Relaxed structures: Pm-3m CsHgF3(110) on I-42d CuGaSe2(110)

3 cells of CsHgF3(110) on 2 of CuGaSe2(110), with [1-11] along [1-10]; the film is strained by −0.1% and −1.4% in the plane and +1.0% along its normal. The learned potential PET-MAD placed the film on the substrate, for up to three pairs of terminations. DFT then relaxed up to 6 Å on each side of the interface, with the rest of the substrate held and the rest of the film rigid, and the same atoms of each slab alone.

The interface (21 Cs, 24 Cu, 63 F, 24 Ga, 21 Hg and 48 Se atoms), relaxed in r2SCAN+rVV10:
201
Lattice="4.6083 6.4309 0 -8.9742 6.4309 0 0 0 60.48" pbc="T T F"
Se -3.401 2.473 7.331
Se -5.584 8.904 7.331
Se -7.938 5.701 7.673
Se -1.146 5.7 7.673
Cu -1.494 3.41 8.276
Ga -5.898 6.819 8.251
Ga 0.893 6.819 8.251
Cu -3.676 9.841 8.276
Cu -6.474 9.459 9.473
Cu 0.317 9.459 9.473
Se 0.098 2.423 9.685
Se -4.485 5.522 9.681
Se 2.306 5.522 9.681
Ga -2.25 6.434 9.67
Ga 4.541 6.435 9.67
Se -2.085 8.853 9.685
Ga -1.067 3.226 11.641
Cu -5.586 6.423 11.626
Cu 1.205 6.423 11.626
Se -5.537 8.832 11.616
Se 1.254 8.832 11.616
Ga -3.25 9.657 11.641
Se -7.863 5.647 11.661
Se -1.071 5.647 11.661
Cu 0 0 13.619
Se 0.021 2.399 13.635
Ga -4.487 3.215 13.619
Ga 2.304 3.215 13.619
Se -4.448 5.639 13.604
Se 2.343 5.639 13.604
Cu -2.183 6.431 13.619
Se -2.161 8.83 13.635
Se -3.356 2.424 15.613
Cu -1.091 3.215 15.597
Se -1.07 5.615 15.582
Ga -5.579 6.431 15.597
Ga 1.213 6.431 15.597
Se -5.539 8.855 15.613
Cu -3.274 9.646 15.597
Se -3.253 12.045 15.582
Ga 0 0 17.575
Se 0.039 2.424 17.56
Cu -4.487 3.215 17.575
Cu 2.304 3.215 17.575
Se -4.466 5.615 17.59
Se 2.326 5.615 17.59
Ga -2.183 6.431 17.575
Se -2.144 8.855 17.56
Se -5.557 8.83 19.538
Se 1.234 8.83 19.538
Ga -1.091 3.215 19.553
Se -7.843 5.639 19.568
Se -1.052 5.639 19.568
Cu -5.579 6.431 19.553
Cu 1.213 6.431 19.553
Ga -3.274 9.646 19.553
Cu 0 0 21.531
Se 0.021 2.399 21.546
Ga -4.487 3.215 21.531
Ga 2.304 3.215 21.531
Se -4.448 5.639 21.516
Se 2.343 5.639 21.516
Cu -2.183 6.431 21.531
Se -2.161 8.83 21.546
Se -3.356 2.424 23.524
Cu -1.091 3.215 23.509
Se -1.07 5.615 23.493
Ga -5.579 6.431 23.509
Ga 1.213 6.431 23.509
Se -5.539 8.855 23.524
Cu -3.274 9.646 23.509
Se -3.253 12.045 23.493
Cu -4.53 3.293 25.411
Ga 0.001 0.017 25.484
Se 0.032 2.442 25.494
Se 2.328 5.596 25.499
Ga -2.194 6.423 25.493
Se -2.145 8.855 25.46
Cu -6.678 9.631 25.475
Se -4.502 5.663 25.568
Se 1.254 8.819 27.28
Se -5.563 8.796 27.424
Ga -1.089 3.214 27.53
Se -7.861 5.641 27.49
Se -1.072 5.65 27.496
Cu 1.232 6.423 27.464
Ga -3.297 9.635 27.45
Cu -5.569 6.381 27.667
Cu 4.131 6.635 28.911
Ga 2.294 3.476 29.24
Ga 0.072 9.556 29.207
Cu -2.401 6.477 29.264
Se -2.223 8.877 29.451
Se 0.071 2.434 29.552
Se 2.076 5.801 29.595
Se -4.551 5.486 29.702
F 1.076 8.707 30.475
F -5.613 9.336 30.66
F -1.403 6.093 31.005
Hg -5.716 4.731 31.96
Hg 0.317 6.871 32.084
Hg 1.606 2.555 32.314
F -6.769 6.958 32.323
Cs -2.053 3.715 32.537
Cs 4.053 5.689 32.525
F 0.979 4.56 32.573
Cs -3.501 7.902 32.563
F -0.64 8.959 32.568
F -2.631 10.706 33.641
F 1.802 7.337 33.671
F 0.073 1.938 33.95
F -4.34 5.308 33.85
F -5.702 9.52 33.934
F -1.207 6.309 33.996
Hg -1.401 1.465 35.532
Hg -2.796 5.784 35.502
Cs -6.531 6.859 35.528
Cs -0.498 9.006 35.492
Hg -4.179 10.094 35.492
F -2.136 3.6 35.609
Cs 0.942 4.696 35.587
F 4.008 5.759 35.571
F -3.5 7.97 35.606
F 0.183 2.035 37.128
F -4.304 5.25 37.128
F -1.272 6.322 37.128
F 1.759 7.394 37.128
F -5.76 9.537 37.128
F -2.728 10.609 37.128
Hg 1.699 2.571 38.761
Cs -2.061 3.643 38.761
Hg -5.82 4.714 38.761
F 0.971 4.714 38.761
Cs 4.003 5.786 38.761
F -6.548 6.858 38.761
Hg 0.243 6.858 38.761
Cs -3.516 7.93 38.761
F -0.484 9.002 38.761
F 0.183 2.035 40.393
F -4.304 5.25 40.393
F -1.272 6.322 40.393
F 1.759 7.394 40.393
F -5.76 9.537 40.393
F -2.728 10.609 40.393
Hg -1.333 1.499 42.025
F -2.061 3.643 42.025
Cs 0.971 4.714 42.025
Hg -2.788 5.786 42.025
F 4.003 5.786 42.025
Cs -6.548 6.858 42.025
F -3.516 7.93 42.025
Cs -0.484 9.002 42.025
Hg -4.244 10.073 42.025
F 0.183 2.035 43.658
F -4.304 5.25 43.658
F -1.272 6.322 43.658
F 1.759 7.394 43.658
F -5.76 9.537 43.658
F -2.728 10.609 43.658
Hg 1.699 2.571 45.29
Cs -2.061 3.643 45.29
Hg -5.82 4.714 45.29
F 0.971 4.714 45.29
Cs 4.003 5.786 45.29
F -6.548 6.858 45.29
Hg 0.243 6.858 45.29
Cs -3.516 7.93 45.29
F -0.484 9.002 45.29
F 0.183 2.035 46.922
F -4.304 5.25 46.922
F -1.272 6.322 46.922
F 1.759 7.394 46.922
F -5.76 9.537 46.922
F -2.728 10.609 46.922
Hg -1.292 1.52 48.545
Hg -2.747 5.807 48.545
Hg -4.202 10.094 48.545
F -1.968 3.68 48.552
Cs 0.988 4.728 48.554
F 4.096 5.824 48.552
Cs -6.531 6.872 48.554
F -3.423 7.968 48.552
Cs -0.468 9.016 48.554
F -4.317 5.243 50.02
F 1.746 7.386 50.02
F -5.772 9.53 50.02
F 0.16 2.03 50.385
F -1.296 6.318 50.385
F -2.751 10.605 50.385
Hg 1.692 2.573 51.825
Cs -2.226 3.583 51.753
F 0.604 4.594 51.758
Hg -5.827 4.717 51.825
Cs 3.838 5.727 51.753
F -6.915 6.738 51.758
Hg 0.236 6.861 51.825
Cs -3.681 7.87 51.753
F -0.851 8.882 51.758
F -4.245 5.285 53.063
F 1.818 7.429 53.063
F -5.701 9.573 53.063

The strained slab of Pm-3m CsHgF3(110) alone (21 Cs, 63 F and 21 Hg atoms), relaxed in r2SCAN+rVV10:
105
Lattice="4.6083 6.4309 0 -8.9742 6.4309 0 0 0 35.84" pbc="T T F"
F -4.263 5.296 6.907
F 1.8 7.439 6.907
F -5.719 9.583 6.907
Hg 1.683 2.586 8.148
Hg -5.836 4.73 8.148
Hg 0.228 6.873 8.148
Cs -2.234 3.598 8.197
F 0.605 4.612 8.24
Cs 3.829 5.741 8.197
F -6.914 6.756 8.24
Cs -3.69 7.885 8.197
F -0.851 8.9 8.24
F 0.127 2.039 9.564
F -1.329 6.327 9.564
F -2.784 10.614 9.564
F -4.34 5.254 9.944
F 1.723 7.397 9.944
F -5.795 9.541 9.945
Hg -1.301 1.532 11.397
F -1.977 3.692 11.404
Cs 0.976 4.74 11.4
Hg -2.756 5.819 11.397
F 4.086 5.835 11.404
Cs -6.543 6.884 11.4
F -3.433 7.979 11.404
Cs -0.48 9.028 11.4
Hg -4.211 10.106 11.397
F 0.169 2.049 13.021
F -4.318 5.264 13.021
F -1.286 6.336 13.021
F 1.745 7.408 13.021
F -5.773 9.551 13.021
F -2.742 10.623 13.021
Hg 1.685 2.584 14.653
Cs -2.075 3.656 14.653
Hg -5.834 4.728 14.653
F 0.957 4.728 14.653
Cs 3.989 5.8 14.653
F -6.562 6.872 14.653
Hg 0.23 6.872 14.653
Cs -3.53 7.944 14.653
F -0.498 9.015 14.653
F 0.169 2.049 16.286
F -4.318 5.264 16.286
F -1.286 6.336 16.286
F 1.745 7.408 16.286
F -5.773 9.551 16.286
F -2.742 10.623 16.286
Hg -1.347 1.513 17.918
F -2.075 3.656 17.918
Cs 0.957 4.728 17.918
Hg -2.802 5.8 17.918
F 3.989 5.8 17.918
Cs -6.562 6.872 17.918
F -3.53 7.944 17.918
Cs -0.498 9.015 17.918
Hg -4.258 10.087 17.918
F 0.169 2.049 19.55
F -4.318 5.264 19.55
F -1.286 6.336 19.55
F 1.745 7.408 19.55
F -5.773 9.551 19.55
F -2.742 10.623 19.55
Hg 1.685 2.584 21.183
Cs -2.075 3.656 21.183
Hg -5.834 4.728 21.183
F 0.957 4.728 21.183
Cs 3.989 5.8 21.183
F -6.562 6.872 21.183
Hg 0.23 6.872 21.183
Cs -3.53 7.944 21.183
F -0.498 9.015 21.183
F 0.169 2.049 22.815
F -4.318 5.264 22.815
F -1.286 6.336 22.815
F 1.745 7.408 22.815
F -5.773 9.551 22.815
F -2.742 10.623 22.815
Hg -1.306 1.533 24.438
F -1.982 3.694 24.445
Cs 0.974 4.742 24.446
Hg -2.761 5.821 24.438
F 4.082 5.838 24.445
Cs -6.545 6.886 24.446
F -3.437 7.981 24.445
Cs -0.482 9.029 24.446
Hg -4.216 10.108 24.438
F -4.331 5.257 25.913
F 1.732 7.4 25.913
F -5.786 9.544 25.913
F 0.146 2.044 26.277
F -1.31 6.332 26.277
F -2.765 10.619 26.277
Cs -2.24 3.597 27.645
Cs 3.824 5.741 27.645
Cs -3.695 7.884 27.645
Hg 1.678 2.587 27.718
F 0.59 4.608 27.65
Hg -5.841 4.731 27.718
F -6.928 6.752 27.65
Hg 0.223 6.874 27.718
F -0.865 8.895 27.65
F -4.259 5.299 28.956
F 1.804 7.443 28.956
F -5.715 9.586 28.956
